Relaxed crystal structures

CsMgPdF5 (Imma), relaxed in r2SCAN+rVV10:
{"group": "Imma", "cell": {"a": 6.39, "b": 7.501, "c": 10.482}, "sites": [["Cs", "4e", 0, 0.25, 0.621], ["Mg", "4a", 0, 0, 0], ["Pd", "4c", 0.25, 0.25, 0.25], ["F", "4e", 0, 0.25, 0.9344], ["F", "16j", 0.2284, 0.0632, 0.1194]]}

CsZnPdF5 (Imma), relaxed in r2SCAN+rVV10:
{"group": "Imma", "cell": {"a": 6.353, "b": 7.589, "c": 10.542}, "sites": [["Cs", "4e", 0, 0.25, 0.6174], ["Zn", "4a", 0, 0, 0], ["Pd", "4c", 0.25, 0.25, 0.25], ["F", "4e", 0, 0.25, 0.9303], ["F", "16j", 0.236, 0.0656, 0.1192]]}

CsNiPdF5 (Imma), relaxed in r2SCAN+rVV10:
{"group": "Imma", "cell": {"a": 6.315, "b": 7.539, "c": 10.47}, "sites": [["Cs", "4e", 0, 0.25, 0.6191], ["Ni", "4a", 0, 0, 0], ["Pd", "4c", 0.25, 0.25, 0.25], ["F", "4e", 0, 0.25, 0.9299], ["F", "16j", 0.2323, 0.0638, 0.1185]]}

CsPdIO5 (Imma), relaxed in r2SCAN+rVV10:
{"group": "Imma", "cell": {"a": 6.693, "b": 7.369, "c": 10.081}, "sites": [["Cs", "4e", 0, 0.25, 0.6166], ["I", "4a", 0, 0, 0], ["Pd", "4c", 0.25, 0.25, 0.25], ["O", "4e", 0, 0.25, 0.9272], ["O", "16j", 0.2064, 0.0517, 0.1194]]}

KPdIO5 (Imma), relaxed in r2SCAN+rVV10:
{"group": "Imma", "cell": {"a": 5.979, "b": 7.322, "c": 10.225}, "sites": [["K", "4e", 0, 0.25, 0.6055], ["I", "4a", 0, 0, 0], ["Pd", "4c", 0.25, 0.25, 0.25], ["O", "4e", 0, 0.25, 0.9239], ["O", "16j", 0.2334, 0.0546, 0.1156]]}

KPdSbO5 (C2/m), relaxed in r2SCAN+rVV10:
{"group": "C2/m", "cell": {"a": 5.216, "b": 15.335, "c": 6.373, "beta": 101.18}, "sites": [["K", "4h", 0, 0.1099, 0.5], ["Pd", "4g", 0, 0.2008, 0], ["Sb", "4g", 0, 0.4034, 0], ["O", "4i", 0.6582, 0, 0.1908], ["O", "8j", 0.7122, 0.1989, 0.1658], ["O", "8j", 0.7216, 0.3882, 0.1648]]}

BaPdTeO5 (Imma), relaxed in r2SCAN+rVV10:
{"group": "Imma", "cell": {"a": 6.006, "b": 7.376, "c": 10.308}, "sites": [["Ba", "4e", 0, 0.25, 0.588], ["Te", "4a", 0, 0, 0], ["Pd", "4c", 0.25, 0.25, 0.25], ["O", "4e", 0, 0.25, 0.9218], ["O", "16j", 0.241, 0.0577, 0.1141]]}

KPdO2(NO3) (P3), relaxed in r2SCAN+rVV10:
{"group": "P3", "cell": {"a": 5.315, "c": 13.255}, "sites": [["Pd", "3d", 0.3342, 0.0005, 0], ["O", "3d", 0.6681, -0.0003, 0.0735], ["O", "1a", 0, 0, 0.9272], ["O", "1b", "1/3", "2/3", 0.9296], ["O", "1c", "2/3", "1/3", 0.9277], ["K", "1a", 0, 0, 0.2541], ["N", "1b", "1/3", "2/3", 0.296], ["O", "3d", 0.4718, 0.5328, 0.2957], ["K", "1c", "2/3", "1/3", 0.4621], ["N", "1b", "1/3", "2/3", 0.5168], ["O", "3d", 0.197, 0.8028, 0.5162], ["K", "1a", 0, 0, 0.6839], ["N", "1b", "1/3", "2/3", 0.7382], ["O", "3d", 0.4693, 0.5304, 0.7384]]}

PdO2 (P-3m1), relaxed in r2SCAN+rVV10:
{"group": "P-3m1", "cell": {"a": 3.05, "c": 4.141}, "sites": [["Pd", "1a", 0, 0, 0], ["O", "2d", "1/3", "2/3", 0.2338]]}

KPdO(PO4) (C2/m), relaxed in r2SCAN+rVV10:
{"group": "C2/m", "cell": {"a": 8.057, "b": 6.285, "c": 9.675, "beta": 108.53}, "sites": [["K", "4i", 0.3179, 0.5, 0.1548], ["Pd", "4f", 0.25, 0.25, 0.5], ["P", "4i", 0.9408, 0.5, 0.28], ["O", "4i", 0.3604, 0.5, 0.4416], ["O", "4i", 0.3378, 0, 0.3944], ["O", "8j", 0.0546, 0.2957, 0.309], ["O", "4i", 0.8205, 0.5, 0.1265]]}

KPdReO5 (Imma), relaxed in r2SCAN:
{"group": "Imma", "cell": {"a": 5.934, "b": 7.27, "c": 10.53}, "sites": [["K", "4e", 0, 0.25, 0.5952], ["Re", "4a", 0, 0, 0], ["Pd", "4c", 0.25, 0.25, 0.25], ["O", "4e", 0, 0.25, 0.9365], ["O", "16j", 0.2228, 0.0616, 0.1145]]}

KPdO2(NO3) (P3), relaxed in r2SCAN:
{"group": "P3", "cell": {"a": 5.33, "c": 13.871}, "sites": [["Pd", "3d", 0.3342, 0.0004, 0], ["O", "3d", 0.6687, -0.0002, 0.0701], ["O", "1a", 0, 0, 0.9309], ["O", "1b", "1/3", "2/3", 0.9322], ["O", "1c", "2/3", "1/3", 0.9312], ["K", "1a", 0, 0, 0.2497], ["N", "1b", "1/3", "2/3", 0.3019], ["O", "3d", 0.4705, 0.5323, 0.3014], ["K", "1c", "2/3", "1/3", 0.4627], ["N", "1b", "1/3", "2/3", 0.5215], ["O", "3d", 0.1974, 0.8024, 0.5208], ["K", "1a", 0, 0, 0.6834], ["N", "1b", "1/3", "2/3", 0.7406], ["O", "3d", 0.469, 0.5311, 0.7406]]}

RbMgPdF5 (Imma), relaxed in r2SCAN+rVV10:
{"group": "Imma", "cell": {"a": 6.078, "b": 7.415, "c": 10.49}, "sites": [["Rb", "4e", 0, 0.25, 0.6029], ["Mg", "4a", 0, 0, 0], ["Pd", "4c", 0.25, 0.25, 0.25], ["F", "4e", 0, 0.25, 0.9345], ["F", "16j", 0.2434, 0.0614, 0.1182]]}

PdAlF5 (Imma), no spin, relaxed in r2SCAN+rVV10:
{"group": "Imma", "cell": {"a": 5.892, "b": 6.938, "c": 10.324}, "sites": [["Al", "4a", 0, 0, 0], ["Pd", "4c", 0.25, 0.25, 0.25], ["F", "4e", 0, 0.25, 0.9551], ["F", "16j", 0.2201, 0.0455, 0.1181]]}
